Relaxed structures: amorphous As46Ge24Se30

A learned potential made each cell by melting and quenching, and DFT then relaxed it at 0 K.

A cell of the glass, with its volume free (As46Ge24Se30), relaxed in r2SCAN+rVV10:
100
Lattice="13.9125 0 0 0 13.9125 0 0 0 13.9125" pbc="T T T"
Se 13.416 3.895 0.167
Ge 4.597 6.016 0.283
As 10.541 6.968 0.287
Se 1.541 12.514 0.329
Se 7.72 10.544 0.804
Ge 0.472 0.724 0.914
Se 9.819 2.923 0.97
Se 5.253 13.46 1.015
As 2.99 9.408 1.585
Ge 12.387 9.843 1.631
Se 6.619 5.544 1.659
Se 10.377 8.663 1.992
As 11.738 12.142 2.045
Ge 3.165 12.905 1.998
Se 2.981 5.791 2.137
Ge 11.418 1.623 2.422
As 11.842 5.344 2.646
As 0.343 8.832 2.877
As 6.277 7.409 3.118
As 3.736 7.724 3.247
Se 2.647 0.983 3.252
As 3.274 10.993 3.497
As 7.755 13.617 3.555
As 13.451 12.759 3.677
Se 6.53 1.756 3.814
As 9.807 6.19 3.789
As 12.578 3.339 3.882
Ge 13.178 6.951 4.068
As 10.11 0.397 4.321
As 0.851 10.696 4.407
As 11.179 12.041 4.454
Ge 4.464 1.066 4.816
As 8.909 4.129 4.756
Se 1.036 5.473 4.771
As 5.82 5.836 5.025
Se 6.563 10.044 5.06
Ge 11.277 7.05 5.624
Ge 6.89 12.323 5.558
As 11.059 3.578 5.767
Se 3.627 2.808 6.212
Se 10.352 9.126 6.246
Se 4.766 13.137 6.246
As 7.977 5.875 6.281
Ge 2.532 7.564 6.311
As 10.746 1.238 6.607
Se 1.256 13.389 6.632
Se 5.024 7.189 6.888
Ge 0.266 5.041 6.997
As 8.421 1.775 7.258
Se 2.862 9.984 7.347
Se 13.871 2.725 7.397
As 11.739 5.4 7.406
Ge 6.8 9.103 7.384
Ge 2.045 1.554 7.542
Se 8.216 11.908 7.496
As 11.513 12.043 7.99
Se 6.936 4.782 8.174
Se 13.456 8.635 8.232
Se 1.891 6.08 8.346
As 11.252 9.62 8.483
Ge 13.901 12.443 8.465
As 9.022 3.726 8.658
Ge 4.768 9.844 8.869
Ge 8.446 13.895 8.893
Ge 1.114 10.294 8.97
Ge 2.681 2.057 9.916
Se 6.394 0.265 10.059
As 4.473 3.745 10.141
Ge 10.339 12.746 10.12
Se 0.009 0.166 10.207
Se 4.061 11.737 10.186
As 4.35 7.858 10.322
As 10.061 6.718 10.685
As 0.806 3.351 10.802
As 8.783 10.992 10.925
Se 11.153 2.897 10.978
As 8.716 2.973 11.009
As 12.549 6.9 11.157
As 2.102 10.825 11.205
As 2.635 5.035 11.305
As 6.555 8.148 11.394
As 11.873 9.314 11.491
As 12.426 12.761 11.548
As 6.562 5.85 11.593
Se 3.411 0.654 11.736
Ge 7.217 12.674 11.771
As 2.874 8.689 12.101
As 8.834 5.146 12.177
As 4.975 2.46 12.266
As 9.704 8.444 12.406
Ge 1.26 2.409 13.058
Se 8.651 13.88 13.212
Ge 11.56 2.657 13.307
As 3.314 3.89 13.422
As 13.424 9.388 13.385
Ge 9.595 11.556 13.405
Se 12.235 0.277 13.523
As 12.971 6.975 13.638
Ge 5.895 11.541 13.577
As 4.709 9.328 13.67

A cell of the glass, with its volume free (As46Ge24Se30), relaxed in r2SCAN+rVV10:
100
Lattice="13.9617 0 0 0 13.9617 0 0 0 13.9617" pbc="T T T"
As 2.221 1.28 0.084
Ge 5.034 7.841 0.145
Ge 0.342 12.21 0.115
As 10.786 10.881 0.356
Se 5.677 10.131 0.542
As 11.261 13.313 0.493
As 2.406 5.053 0.64
As 2.647 7.509 0.767
Se 9.03 2.309 0.978
Se 6.913 6.641 1.035
Se 1.444 10.323 1.073
Ge 13.895 4.892 1.358
Se 7.538 13.042 1.642
As 5.038 2.352 1.767
Ge 10.702 7.288 1.928
As 13.174 7.221 2.178
As 0.16 13.549 2.24
Ge 7.259 1.369 2.294
As 12.512 1.442 2.585
Ge 2.173 2.736 2.597
Se 3.918 12.924 2.837
Se 9.787 5.319 2.866
Se 9.666 9.192 2.941
As 5.602 4.425 3.084
Ge 2.612 10.936 3.104
As 2.533 7.403 3.201
As 13.838 3.387 3.336
Ge 2.14 0.386 3.592
As 4.338 9.18 3.554
As 12.908 11.917 3.581
As 3.28 5.064 3.817
Se 6.663 7.08 4.434
Se 13.131 6.676 4.49
As 11.976 0 4.672
Se 7.486 1.443 4.674
Ge 10.912 5.756 4.906
As 0.933 11.148 4.944
Ge 8.554 8.503 4.956
Ge 5.898 3.158 5.207
As 5.912 11.468 5.257
Se 10.594 3.594 5.799
As 2.007 13.167 5.761
Se 4.349 9.753 5.885
As 8.108 10.738 5.859
Se 3.86 2.154 6.033
As 3.365 6.097 6.086
Ge 13.832 0.13 6.346
Se 10.017 7.364 6.44
Se 13.943 2.5 6.499
As 5.742 6.721 6.638
As 6.847 4.558 7.055
Ge 10.95 12.321 7.1
Ge 3.363 4.031 7.457
As 0.941 8.937 7.643
Se 9.542 0.584 7.809
Ge 11.327 3.978 8.046
As 13.339 5.514 8.113
As 2.459 10.879 8.126
Se 13.091 12.867 8.238
Ge 0.968 3.621 8.343
Ge 8.152 10.452 8.298
Se 5.305 4.209 8.851
Se 9.585 5.266 9.035
Se 10.356 10.927 9.037
Se 6.621 12.162 9.03
As 2.304 7.395 9.104
As 11.327 1.686 9.173
Se 7.659 8.291 9.261
As 3.919 9.305 9.461
As 13.563 9.559 9.713
Ge 8.271 13.735 9.737
Se 0.192 2.446 10.3
As 1.239 11.371 10.281
Se 3.564 1.566 10.406
As 7.574 2.045 10.405
As 12.949 6.256 10.421
As 0.802 7.84 11.015
As 9.954 2.192 11.212
As 10.26 4.662 11.232
As 4.865 13.825 11.432
Ge 6.975 8.588 11.509
Se 3.041 10.258 11.488
Ge 0.068 4.422 11.662
Ge 9.529 12.895 11.691
Se 4.954 7.331 11.766
As 11.925 13.348 12.042
As 2.385 4.997 12.146
Se 8.103 4.868 12.202
As 9.274 10.581 12.339
As 1.395 13.634 12.344
Ge 3.334 2.763 12.448
As 6.74 10.858 12.465
As 6.613 1.203 12.56
As 12.641 11.014 12.633
Ge 8.238 7.074 13.056
As 5.556 3.26 13.439
Se 12.723 3.78 13.547
Se 10.551 7.466 13.526
As 3.545 13.236 13.468
Ge 8.979 0.097 13.935

A cell of the glass, with its volume free (As46Ge24Se30), relaxed in r2SCAN+rVV10:
100
Lattice="13.8314 0 0 0 13.8314 0 0 0 13.8314" pbc="T T T"
Se 13.087 5.428 0.215
As 5.112 0.592 0.276
Ge 11.449 7.261 0.372
Se 9.152 0.025 0.553
Se 4.552 2.851 0.886
Se 13.11 2.157 1.034
As 12.461 9.514 1.005
Se 5.478 10.819 1.021
Ge 12.793 13.478 0.954
Se 1.405 12.907 1.427
As 9.631 6.166 1.579
Se 2.551 8.653 1.648
As 6.163 7.024 1.746
As 8.351 8.25 1.771
As 9.741 2.066 1.88
Se 2.252 4.784 2.269
As 7.242 11.875 2.303
Se 7.57 3.297 2.362
Ge 4.792 8.997 2.406
Ge 5.715 13.793 2.631
Se 10.852 10.221 2.716
Ge 1.893 6.935 3.178
As 11.276 3.779 3.541
Se 12.474 13.781 3.47
As 13.339 7.017 3.746
As 10.252 5.994 3.935
Se 3.734 13.257 3.92
As 5.993 6.1 4.034
As 9.063 0.525 4.082
As 6.884 1.586 4.116
Ge 12.287 11.541 4.142
As 1.406 3.563 4.166
Ge 8.102 4.916 4.17
Se 0.578 10.477 4.338
Ge 6.922 11.041 4.617
As 4.814 9.76 4.75
As 13.226 4.802 4.985
As 3.209 6.922 5.235
As 8.543 9.238 5.233
Ge 10.073 2.445 5.317
Ge 6.391 8.019 5.55
As 13.393 8.671 5.579
As 4.836 3.683 5.883
As 2.591 4.718 6.043
Ge 4.706 13.569 6.065
Se 8.329 3.827 6.252
Se 11.405 12.228 6.317
As 7.142 12.876 6.317
As 13.656 1.838 6.726
Ge 1.758 8.224 6.718
Se 4.046 1.779 7.162
As 11.327 2.051 7.444
Ge 0.094 5.374 7.482
As 0.944 12.451 7.498
As 5.244 7.276 7.649
Ge 8.855 9.902 7.59
As 3.643 9.673 7.682
Se 3.402 12.283 7.777
As 5.74 4.832 7.938
Se 7.073 11.38 8.291
Se 0.681 3.233 8.436
Se 11.698 5.917 8.421
As 10.889 11.057 8.377
Se 1.412 6.94 8.736
As 10.066 0.416 8.876
Se 8.974 7.933 8.936
As 12.473 9.207 8.856
As 7.975 1.758 9.121
Ge 11.118 3.801 9.223
Ge 0.585 10.719 9.335
As 3.752 4.472 9.433
As 0.249 0.011 9.476
Ge 6.705 7.825 9.563
Se 8.804 3.935 9.832
Se 2.67 9.611 9.831
As 2.489 0.849 10.239
Se 6.054 9.839 10.679
As 4.007 6.556 10.774
As 12.614 2.74 10.927
Se 5.054 3.094 10.937
As 11.275 0.625 11.044
Se 7.442 0.664 11.186
Ge 11.941 8.943 11.312
As 0.471 12.143 11.343
As 6.383 6.241 11.439
As 2.944 12.506 11.429
Ge 0.369 5.971 11.744
As 10.335 7.17 12.02
Se 0.295 8.387 12.239
Ge 9.35 1.348 12.429
As 1.535 1.822 12.36
As 6.169 8.415 12.641
Ge 3.438 3.304 12.668
Se 2.874 5.735 12.773
Se 9.191 10.89 12.824
As 11.576 10.868 12.849
Ge 8.58 8.609 13.104
Ge 11.855 3.399 13.247
As 9.447 3.582 13.486
Ge 2.706 13.784 13.536

A cell of the glass, with its volume free (As46Ge24Se30), relaxed in r2SCAN+rVV10:
100
Lattice="14.1326 0 0 0 14.1326 0 0 0 14.1326" pbc="T T T"
Ge 2.906 4.468 0.569
Ge 9.239 4.741 0.634
Se 0.561 5.34 0.635
Ge 8.174 10.9 0.749
Ge 12.833 3.748 0.811
Se 6.776 12.999 0.823
Ge 3.929 2.179 0.926
Se 9.255 2.385 1.199
Se 2.637 0.231 1.386
Se 11.455 13.956 1.93
Ge 7.17 6.627 2.035
Se 6.01 8.765 2.018
Se 3.523 6.069 2.144
Se 2.351 11.327 2.09
As 5.78 2.598 2.469
Se 9.34 6.051 2.724
Se 12.337 10.636 2.823
Ge 10.742 1.855 2.909
Ge 5.51 5.032 2.946
As 1.673 9.198 2.982
Se 12.506 3.467 3.15
Se 8.76 11.212 3.325
Ge 10.846 12.348 3.588
Ge 1.997 0.432 3.703
As 4.189 11.425 3.694
Se 2.063 2.768 4.105
Ge 13.985 9.994 4.438
As 13.948 13.565 4.367
Ge 4.419 2.651 4.556
Se 3.368 9.465 4.742
Se 9.603 1.596 4.96
Ge 7.2 12.5 5.059
As 1.035 6.613 5.237
Se 5.023 4.828 5.292
As 13.041 7.918 5.344
As 3.398 13.41 5.348
Se 8.521 8.285 5.357
Ge 10.503 13.649 5.723
As 5.305 0.721 5.829
As 13.722 1.243 6.02
As 0.658 11.754 5.968
Se 11.181 5.393 6.109
Se 5.781 10.832 6.377
As 0.443 4.741 6.836
Ge 9.354 6.711 6.934
Se 8.816 12.586 6.928
Ge 7.119 9.025 7.158
Ge 1.518 0.215 7.278
As 1.777 7.792 7.299
As 12.144 0.02 7.449
As 12.796 11.761 7.421
As 7.512 5.242 7.552
As 5.725 7.021 7.722
As 13.468 8.204 7.756
Se 2.622 2.236 8.015
As 12.668 5.824 8.001
As 4.54 0.828 8.25
Se 2.146 5.611 8.295
As 10.308 8.078 8.721
As 9.935 3.242 8.753
Se 6.057 2.515 8.97
As 8.513 9.786 9.037
As 13.906 11.818 9.629
As 8.306 4.817 9.841
As 5.693 6.772 10.14
As 1.343 9.959 10.127
Se 1.495 13.448 10.106
As 9.577 1.249 10.198
As 13.136 1.905 10.396
As 11.635 3.922 10.46
Ge 7.217 1.349 10.72
As 9.66 6.73 10.707
Ge 7.644 8.19 10.692
As 3.808 8.292 10.685
As 5.06 10.402 10.932
Se 6.613 13.201 10.923
Se 13.542 6.552 11.146
As 11.595 9.737 11.162
As 12.198 12.096 11.503
Ge 13.858 8.873 11.642
Ge 1.82 11.708 11.83
As 0.812 2.653 11.934
As 10.209 2.742 12.101
Ge 0.904 5.115 12.314
As 11.922 0.983 12.438
As 3.364 5.36 12.404
As 6.863 9.709 12.467
As 4.5 1.478 12.745
Se 6.691 2.456 12.77
As 3.27 7.765 13.037
As 3.943 11.263 12.967
Ge 5.428 13.298 13.029
As 13.962 11.985 13.318
As 11.227 9.429 13.597
Se 11.46 5.265 13.831
Se 6.95 6.097 13.799
As 13.779 1.746 13.93
Ge 5.602 8.102 13.856
Se 10.44 11.663 13.869
As 13.749 9.652 14.003

A cell of the glass, with its volume free (As46Ge24Se30), relaxed in r2SCAN+rVV10:
100
Lattice="13.8696 0 0 0 13.8696 0 0 0 13.8696" pbc="T T T"
Se 12.768 2.695 0.05
Se 5.903 11.101 0.301
As 12.97 8.636 0.374
Se 12.246 12.723 0.526
As 9.002 10.575 0.624
Ge 13.11 4.959 0.7
Ge 1.128 2.028 0.757
Se 6.205 4.088 0.766
Se 4.643 7.338 0.9
Se 2.65 3.853 0.972
Se 8.777 0.955 1.148
Ge 11.469 10.572 1.074
As 2 9.762 1.184
Ge 0.785 12.83 1.176
Ge 9.507 6.09 1.52
Ge 4.486 9.663 1.459
Ge 2.329 7.325 1.599
Se 4.869 0.858 1.825
Ge 6.893 2.129 1.941
Se 0.959 0.882 2.782
Se 8.569 7.868 2.802
As 10.465 4.153 2.892
Se 12.773 4.929 3.059
As 1.294 10.783 3.307
Se 11.669 10.545 3.461
As 12.151 8.18 3.627
Se 7.057 10.918 3.695
Se 2.018 6.716 3.908
As 4.977 9.667 3.905
As 3.502 11.623 4.144
Se 7.419 2.484 4.214
Se 11.357 0.796 4.295
Se 5.956 5.818 4.273
Ge 0.626 8.624 4.427
Se 3.478 3.133 4.625
As 9.231 13.521 4.592
Ge 8.141 6.605 4.822
Ge 5.297 1.487 5.244
As 9.792 4.673 5.281
As 12.02 5.543 5.844
Ge 4.646 4.661 5.941
Ge 7.951 10.746 5.906
As 10.207 11.637 5.981
As 11.56 7.929 6.115
As 10.999 1.925 6.4
As 2.748 11.228 6.449
As 7.684 8.329 6.645
As 8.765 0.847 6.768
As 5.241 8.388 6.809
As 13.867 8.47 6.879
Se 2.643 13.597 6.886
As 3.21 6.242 7.17
Se 5.969 3.071 7.314
Se 6.663 12.182 7.334
As 0.825 2.823 7.435
Se 13.104 10.72 7.356
Ge 4.844 10.699 7.609
As 12.094 0.109 7.753
Ge 12.797 4.427 7.889
As 9.887 12.883 8.106
Ge 1.977 4.699 8.612
As 4.009 2.306 8.652
As 8.64 7.405 8.707
As 4.757 7.154 8.903
Ge 1.594 13.413 9.024
Se 9.388 3.775 9.098
Ge 6.849 5.699 9.312
As 0.09 6.102 9.334
Ge 0.579 11.187 9.288
As 2.253 9.354 9.395
Ge 11.631 3.288 9.693
As 0.738 1.749 9.764
As 8.057 9.473 9.845
As 4.322 10.579 10.016
As 5.408 0.737 10.076
As 12.281 0.965 10.057
As 11.822 8.206 10.206
Se 3.574 4.003 10.262
As 3.567 12.896 10.464
Se 8.622 0.798 10.932
As 8.054 3.125 11.022
As 10.159 9.788 11.127
As 12.965 4.782 11.197
As 10.975 6.25 11.393
Se 13.345 11.516 11.36
Se 1.805 8.461 11.583
As 6.464 6.287 11.8
Ge 13.398 9.163 11.842
As 6.854 8.73 11.913
Se 5.068 1.907 12.091
Se 9.246 12.069 12.644
As 1.229 0.366 12.84
Se 9.596 3.669 12.781
As 3.082 12.652 12.871
As 9.072 8.583 13.004
Ge 7.778 13.859 13.098
Ge 7.99 5.277 13.56
Ge 5.263 13.724 13.555
As 1.472 5.659 13.783
As 11.466 6.697 13.839

A cell of the glass, with its volume free (As46Ge24Se30), relaxed in r2SCAN+rVV10:
100
Lattice="14.0048 0 0 0 14.0048 0 0 0 14.0048" pbc="T T T"
Ge 1.545 3.098 0.065
Ge 13.809 6.595 0.136
As 13.977 12.12 0.264
Ge 1.646 10.317 0.369
As 8.979 10.141 0.731
As 6.398 3.404 0.851
As 3.75 11.5 0.895
As 10.553 0.088 1.16
Se 3.273 1.523 1.423
Se 6.624 13.529 1.486
Ge 12.126 4.271 1.94
Ge 8.725 12.54 1.946
As 6.431 7.04 2.042
As 6.235 9.513 2.105
As 8.861 6.577 2.192
As 10.892 9.302 2.152
Se 13.012 6.581 2.349
Se 0.989 9.147 2.335
Se 8.141 2.696 2.434
As 0.357 13.286 2.379
Se 0.232 3.028 2.738
Se 3.367 6.032 3.016
Ge 12.003 13.343 3.009
As 3.653 11.865 3.333
As 4.383 3.877 3.476
Ge 1.251 11.249 3.505
Ge 8.381 4.703 3.712
As 4.373 9.526 3.829
As 9.599 8.096 3.949
As 11.22 11.099 3.874
Ge 7.718 9.718 4.083
Se 11.639 0.99 4.682
Ge 1.054 4.109 4.669
As 9.011 11.737 4.667
As 1.844 6.429 4.797
Ge 6.2 4.731 4.892
As 10.43 4.918 5.046
As 3.204 3.18 5.457
Se 12.729 7.772 5.77
As 5.932 9.852 5.815
Se 0.626 11.15 5.821
Ge 0.023 1.079 5.934
Ge 12.466 10.134 5.887
As 5.915 12.357 5.978
Se 5.264 6.453 6.295
As 8.963 6.509 6.313
Se 6.952 3.019 6.377
Se 13.814 3.481 6.582
As 3.139 5.396 6.681
Ge 11.282 13.357 6.669
As 9.018 10.382 6.968
As 10.403 3.43 7.055
Ge 11.114 7.068 7.427
Ge 7.832 12.433 7.588
Se 9.237 0.304 7.69
As 8.285 4.524 7.802
As 11.225 10.879 7.906
Se 13.005 0.329 8.037
Ge 4.711 12.238 8.157
As 11.865 4.94 8.431
Se 3.513 10.171 8.45
Se 3.023 13.906 8.561
Se 4.473 1.742 8.776
As 11.166 8.722 9.231
As 13.66 8.744 9.336
Se 7.157 8.504 9.37
Se 6.567 12.537 9.611
Ge 4.905 9.011 9.992
Se 10.223 5.401 10.257
Se 3.864 6.917 10.277
As 7.645 2.328 10.411
As 10.053 3.005 10.417
As 13.966 6.623 10.644
Ge 3.971 2.069 11.094
As 6.923 4.533 11.246
Se 9.044 11.391 11.307
Se 1.707 2.283 11.409
Se 11.811 13.54 11.36
Ge 7.608 9.495 11.508
As 13.449 9.969 11.503
Ge 2.012 7.526 11.662
As 1.85 9.976 11.93
As 12.422 1.792 11.98
Se 5.338 10.128 12.047
Se 4.693 4.064 12.091
As 8.583 0.827 12.185
Se 4.937 0.117 12.31
As 12.59 7.756 12.342
As 1.025 13.679 12.611
As 10.2 2.64 12.857
As 10.606 10.451 12.91
As 8.608 8.012 13.186
Se 12.894 4.504 13.496
As 7.928 4.834 13.474
Ge 11.585 12.595 13.522
As 6.463 6.901 13.568
Ge 6.74 1.182 13.751
Se 2.213 6.605 13.854
As 13.746 1.259 13.992
Ge 3.08 13.746 14.001
